Relaxed structures from a DFT study of the gas-phase oxidative addition Rh(C2H4)Cp + HI → RhH(C2H4)CpI

They can include metastable forms and fragments. Learned potentials proposed many of the starting structures.

A free molecule (7 C, 10 H, 1 I and 1 Rh atoms, singlet), relaxed in ωB97X-D3(BJ):
19
pbc="F F F"
Rh 0.447 -0.311 0.033
C -0.949 -1.858 -0.524
H -0.798 -2.734 0.11
H -1.949 -1.415 -0.501
C -0.101 -1.612 -1.605
H 0.711 -2.311 -1.82
H -0.43 -0.995 -2.446
C 1.112 1.517 0.993
H 2.132 1.65 1.351
C 0.614 1.857 -0.302
H 1.192 2.272 -1.126
C -0.765 1.494 -0.343
H -1.43 1.613 -1.197
C -1.149 1.032 0.969
H -2.144 0.704 1.267
C 0.001 1.036 1.78
H 0.064 0.687 2.81
H 1.667 -0.555 -0.859
I 1.776 -2.071 1.408

The reactants' complex (7 C, 10 H, 1 I and 1 Rh atoms, singlet), relaxed in ωB97X-D3(BJ):
19
pbc="F F F"
Rh 0.064 -0.359 -0.166
C -1.778 -0.696 -1.086
H -2.596 -0.249 -0.51
H -1.963 -1.737 -1.375
C -0.963 0.131 -1.912
H -1.16 1.208 -1.965
H -0.524 -0.28 -2.828
C 1.748 0.492 1.094
H 2.809 0.334 0.903
C 0.916 -0.349 1.934
H 1.255 -1.233 2.474
C -0.383 0.194 1.959
H -1.239 -0.19 2.512
C -0.388 1.323 1.057
H -1.24 1.977 0.866
C 0.965 1.554 0.605
H 1.299 2.368 -0.036
I 1.065 -2.501 -1.202
H 2.114 -1.988 -2.325
